Relaxed structures from a DFT study of O2 adsorbed on 4H-SiC(0001), with one H on each top Si atom

They can include metastable forms and reference structures, such as a clean host or a free molecule. Learned potentials proposed many of the starting structures, and made any amorphous part.

A slab (C48H24O2Si48), relaxed in r2SCAN+rVV10 with the first 36 atoms held:
122
Lattice="10.6518 0 0 -5.3259 9.2248 0 0 0 28" pbc="T T F"
H 0 0 5
H 5.326 0 5
H 2.663 1.537 5
H 7.989 1.537 5
H 0 3.075 5
H 5.326 3.075 5
H -2.663 4.612 5
H 2.663 4.612 5
H 0 6.15 5
H 5.326 6.15 5
H -2.663 7.687 5
H 2.663 7.687 5
C 0 0 6.098
C 5.326 0 6.098
C 2.663 1.537 6.098
C 7.989 1.537 6.098
C 0 3.075 6.098
C 5.326 3.075 6.098
C -2.663 4.612 6.098
C 2.663 4.612 6.098
C 0 6.15 6.098
C 5.326 6.15 6.098
C -2.663 7.687 6.098
C 2.663 7.687 6.098
Si 3.551 0 6.729
Si 8.877 0 6.729
Si 0.888 1.537 6.729
Si 6.213 1.537 6.729
Si -1.775 3.075 6.729
Si 3.551 3.075 6.729
Si 0.888 4.612 6.729
Si 6.213 4.612 6.729
Si -1.775 6.15 6.729
Si 3.551 6.15 6.729
Si -4.438 7.687 6.729
Si 0.888 7.687 6.729
C 3.551 -0.001 8.617
C 8.877 0 8.617
C 0.887 1.537 8.617
C 6.214 1.537 8.616
C -1.776 3.075 8.616
C 3.55 3.075 8.616
C 0.888 4.612 8.616
C 6.213 4.613 8.617
C -1.775 6.15 8.617
C 3.551 6.15 8.617
C -4.438 7.687 8.617
C 0.889 7.687 8.618
Si 5.327 0 9.246
Si 2.663 1.536 9.245
Si 7.989 1.537 9.245
Si 0 3.075 9.244
Si 5.325 3.074 9.244
Si -2.663 4.613 9.245
Si 2.663 4.612 9.245
Si 0.001 6.15 9.246
Si 5.326 6.151 9.248
Si -2.663 7.687 9.248
Si 2.665 7.687 9.249
Si -5.326 9.224 9.248
C 5.328 -0.001 11.13
C 2.663 1.536 11.129
C 7.989 1.537 11.127
C 0 3.076 11.127
C 5.326 3.074 11.127
C -2.663 4.614 11.129
C 2.663 4.612 11.127
C 0.002 6.15 11.13
C 5.325 6.151 11.133
C -2.663 7.687 11.131
C 2.666 7.687 11.135
C 5.325 9.224 11.133
Si 1.775 -0.001 11.768
Si 7.103 0 11.767
Si -0.888 1.538 11.761
Si 4.439 1.536 11.761
Si 1.776 3.075 11.759
Si 7.101 3.075 11.759
Si -0.887 4.613 11.761
Si 4.438 4.611 11.761
Si 1.777 6.15 11.767
Si -3.551 6.15 11.768
Si -0.887 7.687 11.764
Si 4.44 7.687 11.777
C -0.887 1.537 13.65
C 1.775 3.075 13.649
C 7.101 3.075 13.649
C 1.769 0 13.661
C 7.103 0 13.658
C 4.438 1.536 13.656
C -0.888 4.614 13.656
C 4.439 4.613 13.65
C 7.095 6.149 13.661
C 1.778 6.15 13.658
C -0.888 7.687 13.653
C 4.446 7.687 13.679
Si 10.647 0.004 14.281
Si 2.661 1.538 14.265
Si 7.989 1.538 14.271
Si 0.001 3.075 14.256
Si 5.327 3.075 14.256
Si 2.663 4.611 14.271
Si 7.987 4.612 14.265
Si 5.321 6.146 14.281
Si 0.002 6.152 14.273
Si -2.664 7.687 14.281
Si 2.663 7.687 14.293
Si 0.002 9.222 14.273
H 5.323 0 15.763
H 2.663 1.551 15.758
H 7.978 1.562 15.76
H 0.007 3.07 15.752
H 5.333 3.08 15.752
H 2.652 4.588 15.76
H 7.988 4.598 15.758
H -0.003 6.15 15.763
H -2.631 7.687 15.767
H 2.617 7.687 15.777
O 5.256 6.185 15.92
O 5.256 9.19 15.921
H 0.15 0.758 16.415
H 5.483 5.396 16.417

A slab (C48H24O2Si48, net moment 2 μB), relaxed in r2SCAN+rVV10 with the first 36 atoms held:
122
Lattice="10.6518 0 0 -5.3259 9.2248 0 0 0 28" pbc="T T F"
H 0 0 5
H 5.326 0 5
H 2.663 1.537 5
H 7.989 1.537 5
H 0 3.075 5
H 5.326 3.075 5
H -2.663 4.612 5
H 2.663 4.612 5
H 0 6.15 5
H 5.326 6.15 5
H -2.663 7.687 5
H 2.663 7.687 5
C 0 0 6.098
C 5.326 0 6.098
C 2.663 1.537 6.098
C 7.989 1.537 6.098
C 0 3.075 6.098
C 5.326 3.075 6.098
C -2.663 4.612 6.098
C 2.663 4.612 6.098
C 0 6.15 6.098
C 5.326 6.15 6.098
C -2.663 7.687 6.098
C 2.663 7.687 6.098
Si 3.551 0 6.729
Si 8.877 0 6.729
Si 0.888 1.537 6.729
Si 6.213 1.537 6.729
Si -1.775 3.075 6.729
Si 3.551 3.075 6.729
Si 0.888 4.612 6.729
Si 6.213 4.612 6.729
Si -1.775 6.15 6.729
Si 3.551 6.15 6.729
Si -4.438 7.687 6.729
Si 0.888 7.687 6.729
C 3.551 0 8.617
C 8.877 0 8.617
C 0.888 1.537 8.617
C 6.214 1.537 8.617
C -1.775 3.075 8.617
C 3.551 3.075 8.617
C 0.888 4.612 8.617
C 6.214 4.612 8.617
C -1.775 6.15 8.617
C 3.551 6.15 8.617
C -4.438 7.687 8.617
C 0.888 7.687 8.617
Si 0 0 9.246
Si 5.326 0 9.246
Si 2.663 1.537 9.246
Si 7.989 1.537 9.246
Si 0 3.075 9.246
Si 5.326 3.075 9.246
Si -2.663 4.612 9.246
Si 2.663 4.612 9.246
Si 0 6.15 9.246
Si 5.326 6.15 9.246
Si -2.663 7.687 9.246
Si 2.663 7.687 9.246
C 0 0 11.13
C 5.326 0 11.129
C 2.663 1.537 11.129
C 7.989 1.537 11.13
C 0 3.075 11.129
C 5.326 3.075 11.129
C -2.663 4.612 11.129
C 2.663 4.612 11.129
C 0 6.15 11.129
C 5.326 6.15 11.129
C -2.663 7.687 11.129
C 2.663 7.687 11.13
Si 1.776 0 11.764
Si 7.101 0 11.764
Si -0.887 1.537 11.764
Si 4.439 1.537 11.764
Si 1.775 3.075 11.763
Si 7.102 3.075 11.764
Si -0.887 4.612 11.764
Si 4.438 4.612 11.764
Si -3.551 6.149 11.763
Si 1.776 6.15 11.764
Si -0.887 7.687 11.764
Si 4.439 7.687 11.764
C 1.776 0 13.656
C 7.101 0 13.657
C -0.887 1.537 13.656
C 4.439 1.537 13.656
C 1.775 3.075 13.655
C 7.102 3.075 13.656
C -0.887 4.612 13.656
C 4.439 4.612 13.656
C -3.551 6.149 13.655
C 1.776 6.15 13.656
C -0.887 7.687 13.655
C 4.439 7.687 13.656
Si 0.001 0 14.274
Si 5.326 0 14.273
Si 2.663 1.538 14.271
Si 7.989 1.537 14.273
Si 0 3.075 14.273
Si 5.326 3.075 14.273
Si -2.663 4.612 14.273
Si 2.663 4.612 14.273
Si 0 6.15 14.273
Si 5.327 6.15 14.273
Si -2.663 7.686 14.271
Si 2.663 7.687 14.273
H 0.002 0 15.764
H 5.324 0 15.764
H 2.663 1.543 15.761
H 7.989 1.538 15.764
H 0.002 3.074 15.763
H 5.325 3.074 15.764
H -2.663 4.613 15.763
H 2.663 4.611 15.763
H 0 6.151 15.764
H 5.328 6.15 15.763
H -2.662 7.681 15.761
H 2.664 7.687 15.764
O -3.269 9.213 18.224
O -2.063 9.203 18.234
